Relaxed point defects in Sc3Ga5O12 (Ia-3d)

Each is one defect in a periodic cell, named by the atoms that it adds and removes. Nearby atoms may have rearranged, and its site needn't be the most stable one. Unless it was free, the lattice is the bulk crystal's, which may come from another functional.

Ca in place of one Sc atom (CaGa40O96Sc23, charge -1), relaxed in r2SCAN:
160
Lattice="0 0 -11.9497 0 11.9497 0 11.9497 0 0" pbc="T T T"
Sc 2.996 1.493 -11.942
Sc 2.986 7.472 -11.942
Ga 8.957 7.473 -11.948
Sc 8.967 10.46 -11.942
O 5.297 1.828 -11.701
O 6.69 4.171 -11.662
O 0.713 7.786 -11.67
O 11.238 10.143 -11.648
O 1.819 11.692 -11.348
O 7.802 0.296 -11.234
O 4.163 5.687 -11.245
O 10.129 6.268 -11.235
O 9.641 2.738 -10.79
O 2.272 3.293 -10.799
O 8.236 8.671 -10.773
O 3.699 9.265 -10.77
Ga 5.966 2.991 -10.464
Sc 11.942 2.978 -10.456
Ga 11.942 8.943 -10.452
Sc 5.97 8.971 -10.453
O 11.533 0.794 -10.2
O 0.283 5.275 -10.139
O 6.265 6.693 -10.143
O 5.698 11.236 -10.144
O 3.404 1.237 -9.756
O 8.657 4.809 -9.687
O 2.711 7.137 -9.684
O 9.239 10.769 -9.678
O 7.135 2.272 -9.258
O 4.809 3.73 -9.255
O 10.746 8.233 -9.261
O 1.169 9.564 -9.22
Ca 1.494 -0.001 -8.964
Ga 4.484 0 -8.963
Sc 7.469 0 -8.963
Ga 10.453 0 -8.963
Ga 2.994 2.994 -8.986
Ga 8.946 2.993 -8.969
Ga 1.494 5.975 -8.963
Sc 4.481 5.975 -8.963
Ga 7.459 5.975 -8.963
Sc 10.446 5.975 -8.963
Ga 8.946 8.957 -8.957
Ga 2.994 8.955 -8.939
O 1.168 2.385 -8.706
O 10.745 3.719 -8.663
O 4.809 8.22 -8.671
O 7.135 9.678 -8.668
O 9.239 1.182 -8.249
O 2.711 4.812 -8.241
O 8.657 7.141 -8.239
O 3.404 10.713 -8.17
O 5.698 0.714 -7.781
O 6.264 5.257 -7.783
O 0.283 6.676 -7.787
O 11.533 11.156 -7.726
Sc 5.97 2.979 -7.472
Ga 11.942 3.008 -7.474
Ga 5.965 8.959 -7.462
Sc 11.94 8.97 -7.471
O 3.7 2.684 -7.156
O 8.235 3.28 -7.152
O 2.272 8.657 -7.126
O 9.642 9.212 -7.136
O 10.129 5.682 -6.69
O 4.163 6.263 -6.681
O 7.802 11.654 -6.691
O 1.819 0.259 -6.58
O 11.238 1.808 -6.279
O 0.714 4.165 -6.255
O 6.691 7.779 -6.264
O 5.297 10.122 -6.225
Ga 2.996 1.489 -5.956
Sc 8.967 1.49 -5.984
Sc 2.986 4.478 -5.983
Ga 8.957 4.477 -5.978
Ga 5.974 5.969 -5.973
Ga 11.944 5.975 -5.973
Ga 2.99 7.464 -5.957
Sc 8.955 7.462 -5.973
Ga 8.973 10.449 -5.972
Sc 2.993 10.456 -5.984
Ga 5.991 11.943 -5.969
Ga 11.943 11.927 -5.97
O 6.702 1.81 -5.683
O 5.255 4.154 -5.687
O 11.22 7.775 -5.674
O 0.718 10.115 -5.669
O 7.785 5.676 -5.252
O 4.192 0.299 -5.244
O 1.809 6.261 -5.25
O 10.129 11.658 -5.233
O 2.275 2.708 -4.799
O 9.683 3.275 -4.808
O 3.719 8.66 -4.785
O 8.247 9.251 -4.793
Sc 0.002 2.98 -4.484
Ga 5.981 2.985 -4.486
Ga 11.948 8.945 -4.477
Sc 5.981 8.96 -4.475
O 0.277 0.722 -4.151
O 11.655 5.256 -4.159
O 5.69 6.688 -4.16
O 6.28 11.226 -4.154
O 8.673 1.18 -3.705
O 3.283 4.804 -3.707
O 9.248 7.147 -3.701
O 2.705 10.774 -3.688
O 4.809 2.272 -3.281
O 7.153 3.711 -3.287
O 1.179 8.237 -3.273
O 10.775 9.668 -3.277
Ga 1.494 0 -2.988
Sc 4.491 0 -2.988
Ga 7.478 0 -2.988
Sc 10.457 0 -2.988
Ga 2.993 2.99 -2.988
Ga 8.963 2.99 -2.994
Sc 1.494 5.975 -2.988
Ga 4.483 5.975 -2.988
Sc 7.469 5.975 -2.988
Ga 10.454 5.975 -2.988
Ga 2.993 8.96 -2.987
Ga 8.964 8.96 -2.982
O 10.775 2.282 -2.7
O 1.179 3.713 -2.703
O 7.154 8.24 -2.688
O 4.809 9.678 -2.694
O 2.705 1.176 -2.287
O 9.248 4.803 -2.275
O 3.283 7.147 -2.268
O 8.673 10.77 -2.271
O 6.28 0.724 -1.822
O 5.69 5.263 -1.816
O 11.654 6.694 -1.816
O 0.277 11.229 -1.826
Sc 5.981 2.99 -1.501
Ga 11.948 3.006 -1.499
Sc 0.002 8.97 -1.492
Ga 5.981 8.966 -1.49
O 8.247 2.7 -1.184
O 3.719 3.291 -1.19
O 9.683 8.675 -1.168
O 2.274 9.242 -1.177
O 10.128 0.292 -0.743
O 1.809 5.69 -0.726
O 7.784 6.275 -0.723
O 4.192 11.651 -0.731
O 0.717 1.836 -0.306
O 11.219 4.177 -0.303
O 5.255 7.796 -0.289
O 6.703 10.14 -0.292
Ga 5.991 0.007 -0.007
Ga 11.943 0.024 -0.008
Ga 8.972 1.502 -0.004
Ga 2.99 4.486 -0.019
Sc 8.956 4.488 -0.003
Ga 5.974 5.981 -0.003
Ga 11.944 5.975 -0.003
Ga 2.996 10.461 -0.02

Cd in place of one Sc atom (CdGa20O48Sc11, charge +1), loosely relaxed in r2SCAN:
80
Lattice="5.9749 5.9749 -5.9749 5.9749 5.9749 5.9749 5.9749 -5.9749 -5.9749" pbc="T T T"
O 11.559 0.81 -10.194
Ga 8.993 -2.949 -8.982
Ga 10.485 -0.016 -8.958
O 13.124 2.454 -8.68
O 9.284 1.182 -8.265
Ga 11.908 3.011 -7.458
O 8.293 3.23 -7.142
O 7.809 -0.251 -6.72
O 6.865 -4.352 -6.281
O 11.246 1.754 -6.319
O 12.615 4.148 -6.225
Ga 8.949 -1.45 -5.963
Ga 5.994 -0.025 -5.994
Sc 9 1.476 -6.016
Ga 9.046 4.378 -5.972
Sc 14.881 4.512 -6.007
Ga 17.79 5.963 -5.952
Ga 11.921 5.957 -5.939
O 6.647 1.821 -5.735
O 13.747 6.285 -5.311
O 10.137 -0.288 -5.223
O 7.591 5.059 -4.965
O 8.219 -2.658 -4.823
O 14.275 2.739 -4.816
O 9.843 3.25 -4.792
Ga 5.892 2.99 -4.587
Sc 12.007 2.957 -4.453
Sc 6.003 -2.967 -4.446
O 6.29 -0.689 -4.163
O 12.237 0.717 -4.121
O 11.692 5.277 -4.134
O 7.348 3.993 -3.904
O 9.297 7.174 -3.842
O 8.629 1.246 -3.726
O 15.197 4.83 -3.689
O 4.926 2.406 -3.209
O 13.106 8.22 -3.241
Ga 8.968 -2.952 -3.022
Sc 4.483 -0.057 -3.047
Ga 7.459 0.05 -2.966
Sc 10.458 0.019 -2.97
Ga 9.1 3.012 -3.001
Ga 10.428 5.981 -3.006
Sc 13.444 5.983 -2.982
Cd 7.47 6.18 -2.784
O 4.767 -2.247 -2.709
O 13.142 3.652 -2.68
O 10.822 2.221 -2.63
O 2.8 1.197 -2.36
O 8.679 -1.131 -2.272
O 9.355 4.745 -2.179
O 6.165 0.628 -1.792
O 5.643 5.123 -1.791
O 11.631 6.673 -1.809
Sc 11.913 8.922 -1.514
O 8.075 2.683 -1.366
Ga 12.045 2.885 -1.439
Sc 5.899 2.952 -1.373
O 9.67 8.619 -1.237
O 3.68 3.284 -1.146
O 10.093 0.359 -0.768
O 4.038 -0.219 -0.582
O 7.791 6.259 -0.535
O 11.366 4.078 -0.236
Ga 8.87 1.55 -0.104
Sc 3.066 1.617 -0.039
Sc 8.937 4.517 0.017
Ga 5.971 5.943 0.033
Ga 9.007 7.481 0.02
O 5.285 1.844 0.294
O 6.72 4.141 0.326
O 11.072 10.146 0.26
O 10.173 6.254 0.737
O 9.549 2.754 1.089
Ga 5.991 3.001 1.535
O 8.65 4.802 2.297
O 4.803 3.741 2.697
Ga 8.946 2.97 2.961
Ga 7.48 5.999 3.036
O 6.31 5.239 4.232

Cd in place of one Sc atom (CdGa20O48Sc11, charge +3), loosely relaxed in r2SCAN:
80
Lattice="5.9749 5.9749 -5.9749 5.9749 5.9749 5.9749 5.9749 -5.9749 -5.9749" pbc="T T T"
O 11.482 0.879 -10.224
Ga 10.465 -0.036 -9.007
Ga 8.937 -2.969 -8.923
O 13.104 2.468 -8.655
O 9.253 1.135 -8.264
Ga 11.853 3.024 -7.453
O 8.218 3.237 -7.179
O 7.775 -0.296 -6.681
O 6.709 -4.116 -6.293
O 11.211 1.734 -6.339
O 12.615 4.116 -6.213
Sc 8.999 1.421 -6.087
Ga 8.934 -1.516 -5.96
Ga 8.899 4.438 -5.973
Sc 14.894 4.499 -5.966
Ga 5.981 0.008 -5.938
Ga 11.896 5.921 -5.935
O 6.709 1.848 -5.635
O 7.71 5.676 -5.362
O 10.185 -0.353 -5.315
O 13.731 6.255 -5.3
O 9.685 3.154 -4.882
O 8.226 -2.692 -4.774
O 14.235 2.698 -4.774
Ga 5.672 2.883 -4.639
Sc 6.002 -2.945 -4.503
Sc 12.033 2.933 -4.474
O 12.249 0.701 -4.195
O 6.245 -0.739 -4.143
O 11.63 5.263 -4.121
O 8.665 1.01 -3.802
O 15.195 4.789 -3.709
O 9.27 7.204 -3.712
O 13.094 8.206 -3.277
O 4.899 2.38 -3.165
Ga 9.064 2.65 -3.061
O 8.618 4.535 -3.098
Ga 8.972 -2.935 -2.964
Sc 10.497 -0.093 -3.012
Sc 13.452 5.949 -2.988
Ga 10.514 6.12 -2.984
Cd 7.36 6.291 -2.992
Ga 14.901 8.912 -3.021
Sc 4.462 -0.091 -2.933
Ga 7.429 -0.048 -2.944
O 4.732 -2.293 -2.735
O 10.826 2.23 -2.714
O 13.104 3.714 -2.696
O 2.742 1.176 -2.294
O 8.659 -1.172 -2.201
O 9.54 4.782 -2.019
O 5.707 5.092 -1.919
O 6.195 0.638 -1.783
O 11.676 6.746 -1.75
Ga 11.922 3.038 -1.483
Sc 11.996 8.972 -1.531
O 8.088 2.586 -1.434
Sc 5.879 2.865 -1.356
O 3.665 3.25 -1.151
O 9.696 8.666 -1.163
O 10.107 0.338 -0.794
O 4.125 -0.345 -0.688
O 7.807 6.226 -0.646
O 11.198 4.194 -0.263
Ga 8.864 1.508 -0.115
Ga 11.901 0.072 -0.031
Sc 2.931 1.465 -0.032
Ga 5.996 5.904 -0.035
Ga 8.952 7.481 0.003
Sc 8.951 4.542 0.195
O 5.208 1.782 0.332
O 6.715 4.097 0.282
O 11.169 10.213 0.309
O 10.152 6.336 0.807
O 9.506 2.727 1.076
Ga 5.965 2.972 1.505
O 8.635 4.792 2.295
O 4.802 3.718 2.7
Ga 7.463 6.012 2.999
O 6.252 5.261 4.149

Cd in place of one Sc atom (CdGa20O48Sc11, charge +2, atomic moments summing to 0.9 μB), loosely relaxed in r2SCAN:
80
Lattice="5.9749 5.9749 -5.9749 5.9749 5.9749 5.9749 5.9749 -5.9749 -5.9749" pbc="T T T"
O 11.474 0.876 -10.221
Ga 10.465 -0.04 -9.003
Ga 8.932 -2.969 -8.923
O 13.095 2.481 -8.665
O 9.251 1.134 -8.264
Ga 11.859 3.024 -7.457
O 8.217 3.237 -7.18
O 7.779 -0.293 -6.68
O 6.711 -4.118 -6.294
O 11.218 1.733 -6.342
O 12.615 4.12 -6.213
Sc 9.009 1.425 -6.084
Ga 8.938 -1.514 -5.959
Ga 8.895 4.44 -5.974
Sc 14.895 4.511 -5.983
Ga 5.982 0.004 -5.939
Ga 11.899 5.923 -5.937
O 6.706 1.847 -5.634
O 7.709 5.674 -5.361
O 10.188 -0.357 -5.311
O 13.731 6.26 -5.298
O 9.683 3.161 -4.874
O 8.22 -2.689 -4.779
O 14.233 2.698 -4.777
Ga 5.663 2.877 -4.641
Sc 5.999 -2.952 -4.494
Sc 12.029 2.923 -4.484
O 12.251 0.707 -4.201
O 6.241 -0.735 -4.142
O 11.633 5.27 -4.121
O 8.656 1.016 -3.805
O 15.192 4.788 -3.708
O 9.287 7.216 -3.721
O 13.092 8.205 -3.279
O 4.896 2.379 -3.164
Ga 9.07 2.644 -3.057
O 8.639 4.534 -3.092
Ga 8.957 -2.944 -2.967
Sc 10.49 -0.104 -3
Sc 13.454 5.948 -2.992
Ga 10.516 6.137 -2.991
Cd 7.342 6.283 -2.999
Ga 14.899 8.914 -3.02
Sc 4.46 -0.092 -2.931
Ga 7.432 -0.054 -2.947
O 4.726 -2.285 -2.727
O 10.83 2.219 -2.71
O 13.099 3.713 -2.698
O 2.74 1.174 -2.3
O 8.671 -1.171 -2.218
O 9.578 4.769 -2.024
O 5.698 5.071 -1.916
O 6.198 0.636 -1.787
O 11.681 6.748 -1.749
Ga 11.923 3.037 -1.48
Sc 12 8.973 -1.532
O 8.095 2.594 -1.427
Sc 5.877 2.874 -1.354
O 3.656 3.243 -1.15
O 9.691 8.666 -1.162
O 10.109 0.34 -0.779
O 4.124 -0.342 -0.685
O 7.811 6.214 -0.654
O 11.207 4.193 -0.257
Ga 8.87 1.511 -0.108
Ga 11.898 0.078 -0.025
Sc 2.926 1.464 -0.007
Ga 5.994 5.904 -0.043
Ga 8.942 7.477 -0.002
Sc 8.953 4.539 0.193
O 5.217 1.789 0.322
O 6.717 4.095 0.287
O 11.169 10.208 0.305
O 10.152 6.34 0.804
O 9.501 2.731 1.086
Ga 5.96 2.973 1.508
O 8.632 4.795 2.293
O 4.802 3.718 2.704
Ga 7.458 6.012 2.997
O 6.25 5.264 4.149

Cd in place of one Sc atom (CdGa40O96Sc23, charge -1), relaxed in r2SCAN:
160
Lattice="0 0 -11.9497 0 11.9497 0 11.9497 0 0" pbc="T T T"
Sc 2.989 1.496 -11.947
Sc 2.985 7.472 -11.941
Ga 8.957 7.473 -11.946
Sc 8.967 10.46 -11.941
O 5.293 1.829 -11.698
O 6.691 4.171 -11.662
O 0.712 7.787 -11.67
O 11.236 10.144 -11.648
O 1.815 11.69 -11.348
O 7.8 0.296 -11.233
O 4.163 5.688 -11.244
O 10.129 6.268 -11.234
O 9.644 2.736 -10.79
O 2.27 3.295 -10.8
O 8.237 8.672 -10.772
O 3.702 9.264 -10.768
Ga 5.967 2.991 -10.463
Sc 11.948 2.984 -10.458
Ga 11.942 8.949 -10.452
Sc 5.971 8.971 -10.452
O 11.538 0.798 -10.198
O 0.284 5.275 -10.138
O 6.265 6.693 -10.142
O 5.695 11.236 -10.142
O 3.399 1.236 -9.76
O 8.658 4.808 -9.686
O 2.711 7.139 -9.682
O 9.242 10.771 -9.676
O 7.137 2.272 -9.257
O 4.809 3.728 -9.255
O 10.749 8.233 -9.26
O 1.172 9.565 -9.221
Cd 1.494 0 -8.962
Ga 4.475 0 -8.962
Sc 7.469 0 -8.962
Ga 10.462 0 -8.962
Ga 2.994 2.99 -8.985
Ga 8.95 2.992 -8.969
Ga 1.495 5.975 -8.962
Sc 4.48 5.975 -8.962
Ga 7.46 5.975 -8.962
Sc 10.446 5.975 -8.963
Ga 8.95 8.959 -8.956
Ga 2.994 8.96 -8.939
O 1.171 2.386 -8.703
O 10.748 3.719 -8.664
O 4.809 8.222 -8.67
O 7.137 9.679 -8.667
O 9.243 1.18 -8.249
O 2.711 4.811 -8.241
O 8.659 7.142 -8.239
O 3.4 10.714 -8.164
O 5.695 0.714 -7.783
O 6.265 5.257 -7.783
O 0.284 6.676 -7.786
O 11.537 11.151 -7.726
Sc 5.971 2.979 -7.472
Ga 11.941 3.003 -7.472
Ga 5.967 8.959 -7.461
Sc 11.945 8.964 -7.467
O 3.702 2.685 -7.157
O 8.236 3.279 -7.152
O 2.271 8.655 -7.125
O 9.644 9.214 -7.134
O 10.129 5.682 -6.69
O 4.163 6.263 -6.68
O 7.8 11.655 -6.691
O 1.815 0.261 -6.579
O 11.235 1.806 -6.277
O 0.712 4.163 -6.255
O 6.692 7.779 -6.263
O 5.294 10.121 -6.226
Ga 2.996 1.49 -5.96
Sc 8.966 1.49 -5.984
Sc 2.986 4.478 -5.983
Ga 8.957 4.477 -5.978
Ga 5.975 5.969 -5.973
Ga 11.944 5.973 -5.972
Ga 2.99 7.462 -5.956
Sc 8.956 7.463 -5.972
Ga 8.97 10.449 -5.972
Sc 2.987 10.453 -5.978
Ga 5.987 11.943 -5.971
Ga 11.944 11.927 -5.973
O 6.701 1.81 -5.684
O 5.255 4.154 -5.687
O 11.22 7.774 -5.672
O 0.719 10.114 -5.667
O 7.785 5.676 -5.252
O 4.188 0.298 -5.245
O 1.808 6.259 -5.249
O 10.128 11.657 -5.235
O 2.276 2.708 -4.8
O 9.681 3.275 -4.808
O 3.718 8.659 -4.784
O 8.246 9.251 -4.792
Sc 0.002 2.979 -4.484
Ga 5.98 2.984 -4.485
Ga 11.948 8.945 -4.475
Sc 5.98 8.96 -4.475
O 0.277 0.721 -4.152
O 11.653 5.256 -4.159
O 5.69 6.688 -4.16
O 6.278 11.227 -4.155
O 8.672 1.18 -3.705
O 3.283 4.804 -3.707
O 9.247 7.148 -3.701
O 2.704 10.774 -3.687
O 4.808 2.272 -3.281
O 7.152 3.71 -3.287
O 1.179 8.237 -3.272
O 10.774 9.668 -3.275
Ga 1.492 0.001 -2.988
Sc 4.49 0 -2.987
Ga 7.477 0 -2.987
Sc 10.457 0 -2.988
Ga 2.994 2.991 -2.99
Ga 8.962 2.99 -2.994
Sc 1.494 5.975 -2.987
Ga 4.484 5.975 -2.987
Sc 7.469 5.975 -2.987
Ga 10.453 5.976 -2.987
Ga 2.994 8.96 -2.985
Ga 8.962 8.961 -2.981
O 10.774 2.282 -2.7
O 1.179 3.714 -2.704
O 7.153 8.24 -2.688
O 4.808 9.678 -2.694
O 2.704 1.177 -2.287
O 9.247 4.803 -2.275
O 3.284 7.147 -2.267
O 8.672 10.77 -2.27
O 6.279 0.723 -1.82
O 5.69 5.263 -1.815
O 11.653 6.695 -1.816
O 0.276 11.23 -1.824
Sc 5.981 2.99 -1.5
Ga 11.947 3.007 -1.5
Sc 0.002 8.971 -1.49
Ga 5.98 8.966 -1.489
O 8.246 2.699 -1.183
O 3.718 3.291 -1.191
O 9.682 8.675 -1.167
O 2.276 9.243 -1.175
O 10.128 0.293 -0.741
O 1.808 5.691 -0.725
O 7.785 6.275 -0.722
O 4.189 11.652 -0.73
O 0.717 1.838 -0.308
O 11.22 4.178 -0.303
O 5.256 7.795 -0.288
O 6.701 10.14 -0.291
Ga 5.987 0.007 -0.003
Ga 11.944 0.023 -0.003
Ga 8.971 1.501 -0.003
Ga 2.99 4.488 -0.019
Sc 8.957 4.488 -0.002
Ga 5.975 5.981 -0.002
Ga 11.944 5.978 -0.003
Ga 2.996 10.46 -0.014

Pd in place of one Sc atom (Ga20O48PdSc11, charge -1, atomic moments summing to 1.9 μB), loosely relaxed in r2SCAN:
80
Lattice="5.9749 5.9749 -5.9749 5.9749 5.9749 5.9749 5.9749 -5.9749 -5.9749" pbc="T T T"
O 11.41 0.885 -10.317
Ga 10.48 0.032 -9.012
O 13.122 2.312 -8.678
O 9.251 1.181 -8.26
Ga 11.933 2.998 -7.474
O 8.253 3.265 -7.14
O 7.803 -0.27 -6.683
O 6.729 -4.156 -6.348
O 11.227 1.806 -6.281
O 12.66 4.156 -6.26
Ga 8.959 -1.502 -5.98
Ga 5.989 0.012 -5.955
Sc 8.967 1.494 -5.984
Ga 8.942 4.487 -5.958
Sc 14.938 4.477 -5.981
Ga 11.932 5.974 -5.96
O 6.692 1.834 -5.685
O 7.746 5.714 -5.362
O 10.14 -0.305 -5.256
O 13.764 6.249 -5.241
O 8.239 -2.705 -4.805
O 14.228 2.699 -4.805
O 9.692 3.291 -4.793
Sc 5.984 -3.012 -4.502
Ga 6.013 3.032 -4.471
Sc 11.953 2.983 -4.485
O 12.257 0.714 -4.192
O 11.647 5.266 -4.162
O 6.268 -0.666 -4.134
O 8.688 1.166 -3.715
O 15.239 4.8 -3.713
O 9.298 7.133 -3.736
O 4.828 2.29 -3.285
O 7.212 3.681 -3.259
O 13.111 8.249 -3.267
Sc 4.488 -0.005 -2.99
Ga 7.481 0.016 -2.965
Sc 10.459 -0.016 -3.006
Ga 3.006 3.004 -2.989
Ga 8.994 2.974 -2.963
Ga 10.425 5.936 -2.954
Sc 13.441 5.975 -2.993
Ga 8.969 8.939 -3.001
Pd 7.443 6.075 -2.879
O 4.8 -2.28 -2.722
O 10.811 2.21 -2.712
O 13.12 3.73 -2.716
O 8.663 -1.197 -2.277
O 2.715 1.189 -2.296
O 9.562 4.603 -2.079
O 6.26 0.707 -1.795
O 5.612 5.224 -1.815
O 11.659 6.69 -1.802
Sc 6.01 2.973 -1.502
Ga 11.929 3.025 -1.513
Sc 11.947 8.95 -1.494
O 8.199 2.626 -1.182
O 3.687 3.269 -1.176
O 9.681 8.657 -1.175
O 10.105 0.281 -0.775
O 4.158 -0.309 -0.726
O 7.8 6.235 -0.67
O 11.349 4.139 -0.195
Ga 11.927 0.031 -0.034
Sc 2.946 1.477 -0.018
Ga 8.967 1.476 0.014
Sc 8.971 4.46 -0.018
Ga 5.967 5.956 -0.017
Ga 8.975 7.459 0.009
O 5.261 1.812 0.278
O 6.691 4.151 0.286
O 11.231 10.15 0.291
O 10.144 6.252 0.719
O 9.577 2.768 1.141
Ga 5.97 2.976 1.486
O 8.676 4.819 2.311
O 4.793 3.691 2.688
Ga 8.952 2.999 2.987
Ga 7.466 5.995 2.991
O 6.245 5.251 4.131

Pd in place of one Sc atom (Ga20O48PdSc11, charge +1), loosely relaxed in r2SCAN:
80
Lattice="5.9749 5.9749 -5.9749 5.9749 5.9749 5.9749 5.9749 -5.9749 -5.9749" pbc="T T T"
O 11.9 0.558 -9.959
Ga 10.514 -0.084 -8.928
Ga 9.004 2.962 -8.949
O 13.09 2.648 -8.746
O 9.311 1.154 -8.306
Ga 11.921 3.048 -7.449
O 8.278 3.253 -7.13
O 7.805 -0.279 -6.746
O 11.234 1.794 -6.317
O 6.715 -4.199 -6.193
O 12.65 4.183 -6.209
Ga 9.046 -1.465 -6.068
Ga 11.913 -0.024 -6.028
Sc 8.959 1.473 -5.959
Ga 9.081 4.423 -5.993
Sc 14.934 4.473 -5.961
Ga 5.992 5.942 -5.939
O 6.699 1.811 -5.666
O 13.788 6.3 -5.261
O 10.107 -0.265 -5.176
O 7.81 5.513 -5.179
O 14.215 2.624 -4.879
O 8.305 -2.631 -4.848
O 9.747 3.254 -4.774
Sc 6.052 -2.867 -4.45
Sc 11.984 2.941 -4.486
Ga 5.975 2.981 -4.465
O 6.223 -0.673 -4.19
O 12.278 0.7 -4.232
O 11.695 5.325 -4.145
O 8.605 1.229 -3.72
O 15.243 4.766 -3.748
O 9.125 7.169 -3.673
O 4.807 2.242 -3.282
O 13.169 8.247 -3.273
O 7.087 3.753 -3.171
Pd 7.696 5.734 -3.19
Ga 8.944 -2.87 -3.011
Sc 4.453 -0.001 -2.958
Ga 7.437 0.025 -2.994
Sc 10.458 0.009 -2.983
Ga 9.011 2.94 -2.965
Sc 13.498 5.997 -3.011
Ga 10.507 6.093 -3.03
O 10.806 2.198 -2.669
O 13.126 3.642 -2.745
O 4.737 -2.154 -2.608
O 9.305 4.821 -2.418
O 8.717 -1.06 -2.27
O 2.688 1.116 -2.325
O 6.246 0.721 -1.79
O 11.652 6.777 -1.809
O 5.258 4.999 -1.563
Ga 11.999 2.939 -1.482
Sc 11.964 8.974 -1.475
Sc 5.872 2.984 -1.436
O 8.347 2.722 -1.156
O 3.582 3.137 -1.198
O 9.638 8.711 -1.22
O 7.684 6.234 -1.046
O 4.141 -0.213 -0.655
O 10.191 0.27 -0.633
O 11.241 4.182 -0.372
Ga 8.873 7.424 -0.184
Ga 6.001 0.035 0.023
Sc 2.955 1.545 -0.037
Ga 9.024 1.5 0.024
Ga 11.932 5.991 -0.039
Sc 8.994 4.425 0.083
O 6.775 4.184 0.314
O 11.253 10.111 0.291
O 5.251 1.857 0.351
O 10.04 6.24 0.594
O 9.813 2.665 1.21
Ga 6.036 3.033 1.52
O 8.671 4.753 2.22
O 4.828 3.715 2.713
Ga 7.463 5.925 2.931
Ga 8.95 8.904 2.911
O 6.307 5.26 4.181

Pd in place of one Sc atom (Ga20O48PdSc11, charge +3), loosely relaxed in r2SCAN:
80
Lattice="5.9749 5.9749 -5.9749 5.9749 5.9749 5.9749 5.9749 -5.9749 -5.9749" pbc="T T T"
O 11.366 0.941 -10.388
Ga 9.038 -2.905 -8.989
Ga 10.549 0.089 -9.01
Ga 8.936 3.009 -8.922
O 13.062 2.186 -8.714
O 9.301 1.217 -8.228
Ga 11.905 2.959 -7.472
O 8.25 3.319 -7.061
O 7.827 -0.267 -6.686
O 6.884 -4.369 -6.353
O 11.215 1.777 -6.284
O 12.62 4.129 -6.27
Ga 6.007 -0.043 -6.001
Ga 11.946 0.014 -5.958
Sc 8.979 1.495 -6.01
Sc 14.864 4.522 -6.045
Ga 8.963 -1.463 -5.929
Ga 11.902 5.934 -5.924
O 6.601 1.81 -5.761
Ga 8.962 4.435 -5.815
O 13.734 6.255 -5.27
O 10.171 -0.287 -5.247
O 8.248 -2.735 -4.824
O 14.327 2.774 -4.823
O 9.805 3.248 -4.746
Ga 5.854 2.988 -4.619
Sc 5.928 -2.998 -4.501
Sc 11.999 2.966 -4.475
O 7.58 5.13 -4.492
O 6.26 -0.705 -4.184
O 12.308 0.74 -4.168
O 11.682 5.204 -4.141
O 7.352 3.807 -3.834
O 8.632 1.165 -3.724
O 15.277 4.866 -3.639
O 9.219 7.06 -3.617
O 4.932 2.359 -3.229
O 13.111 8.271 -3.224
Sc 4.482 -0.053 -3.07
Ga 8.966 -2.972 -3.022
Ga 7.425 0.01 -2.965
Sc 10.45 -0.015 -3.034
Ga 9.064 2.909 -2.986
Ga 10.493 5.876 -2.957
Sc 13.501 5.965 -2.969
O 4.801 -2.267 -2.734
O 10.833 2.236 -2.661
O 13.188 3.678 -2.683
Pd 7.685 6.178 -2.644
O 8.589 -1.226 -2.288
O 2.824 1.236 -2.338
O 9.172 4.769 -2.198
O 5.923 5.328 -1.949
O 6.142 0.618 -1.776
O 11.669 6.619 -1.817
Ga 12.07 2.891 -1.483
Sc 11.926 8.953 -1.535
Sc 5.956 2.852 -1.41
O 8.084 2.632 -1.341
O 9.722 8.645 -1.253
O 3.788 3.359 -1.164
O 10.009 0.342 -0.869
O 7.788 6.439 -0.703
O 3.979 -0.208 -0.499
O 11.31 4.061 -0.289
Sc 3.065 1.647 -0.18
Ga 11.722 0.053 -0.069
Ga 8.867 1.521 -0.058
Ga 9.086 7.538 0.023
Sc 8.925 4.482 0.098
O 5.281 1.837 0.325
O 6.729 4.202 0.267
O 11.111 10.201 0.253
O 10.126 6.208 0.705
O 9.478 2.79 1.106
Ga 6.023 3.044 1.51
O 8.658 4.828 2.33
O 4.783 3.738 2.651
Ga 7.492 6.042 3.061
O 6.274 5.262 4.188
